Relaxed point defects in Ti5VC4 (C2/m)

Each is one defect in a periodic cell, named by the atoms that it adds and removes. Nearby atoms may have rearranged, and its site needn't be the most stable one. Unless it was free, the lattice is the bulk crystal's, which may come from another functional.

Ge in place of one C atom (C39GeTi50V10, net moment 2.1 μB), relaxed in r2SCAN:
100
Lattice="5.0463 -7.6339 5.8473 5.0463 7.6339 5.8473 -13.1047 0 0.0022" pbc="T T T"
Ti -13 0.001 0.034
Ti -9.406 0.002 0.997
Ge -7.067 0.001 1.375
C -0.364 -1.514 1.482
C -0.364 1.517 1.481
Ti 1.626 -1.54 2.116
Ti -4.773 0.001 2.072
Ti 1.626 1.543 2.116
C -2.758 0.001 2.386
C -9.392 -1.542 2.458
C -9.392 1.545 2.458
V -0.739 -3.044 2.917
V -0.739 0.001 2.932
V -0.739 3.047 2.917
V -7.33 -1.667 3.057
V -7.33 1.67 3.057
C 1.315 -3.058 3.506
C -5.227 -1.535 3.453
C 1.318 0.001 3.537
C -5.226 1.538 3.453
C 1.315 3.061 3.506
Ti -3.14 -4.56 3.73
Ti -3.14 4.563 3.731
Ti -9.687 -3.072 3.848
Ti -3.121 -1.542 3.777
Ti -9.669 0.001 3.837
Ti -3.121 1.545 3.777
Ti -9.687 3.075 3.848
C -1.117 -4.517 4.319
C -1.117 4.519 4.319
C -7.638 -3.078 4.422
C -1.115 -1.52 4.38
C -7.646 0.001 4.417
C -1.115 1.523 4.38
C -7.638 3.081 4.422
Ti -5.624 -6.095 4.775
Ti 0.883 -4.572 4.821
Ti -5.589 -3.074 4.809
Ti 0.876 -1.531 4.845
Ti -5.62 0.001 4.79
Ti 0.876 1.534 4.844
Ti -5.589 3.077 4.809
Ti 0.883 4.575 4.821
Ti -5.624 6.098 4.775
Ti -1.518 -5.93 5.674
Ti -1.518 5.933 5.674
Ti -1.559 -3.021 5.835
Ti -1.549 0.001 5.844
Ti -1.559 3.024 5.835
Ti -7.994 -4.591 5.876
Ti -8.002 -1.525 5.893
Ti -8.002 1.528 5.893
Ti -7.994 4.594 5.876
Ti 2.7 -6.117 6.866
Ti -3.954 -4.594 6.919
Ti 2.683 -3.057 6.858
Ti -3.947 -1.521 6.91
Ti 2.679 0.001 6.866
Ti -3.947 1.524 6.91
Ti 2.683 3.06 6.858
Ti -3.954 4.597 6.919
Ti 2.7 6.12 6.867
C -1.929 -4.547 7.312
C 4.679 -3.056 7.322
C -1.926 -1.521 7.313
C 4.676 0.001 7.324
C -1.926 1.524 7.313
C 4.679 3.059 7.322
C -1.929 4.55 7.312
Ti 0.114 -4.587 7.864
Ti 6.688 -3.047 7.934
Ti 0.119 -1.518 7.868
Ti 6.686 0.001 7.942
Ti 0.119 1.521 7.868
Ti 6.688 3.05 7.934
Ti 0.114 4.59 7.864
C 2.233 -4.591 8.171
C 2.229 -1.524 8.182
C 2.229 1.527 8.182
C 2.233 4.593 8.171
C -4.322 -3.047 8.266
C -4.323 0.001 8.269
C -4.323 3.05 8.266
V 4.306 -1.534 8.735
V 4.306 1.537 8.735
V -2.257 -3.034 8.76
V -2.26 0.001 8.781
V -2.257 3.036 8.76
C -0.183 -3.053 9.266
C -0.19 0.001 9.275
C -0.183 3.055 9.266
C 6.365 -1.521 9.353
C 6.365 1.524 9.353
Ti 1.919 0.001 9.615
Ti -4.627 -1.52 9.681
Ti -4.627 1.523 9.681
C -2.593 -1.518 10.239
C 3.924 0.001 10.182
C -2.593 1.521 10.239
Ti 5.889 0.001 10.68
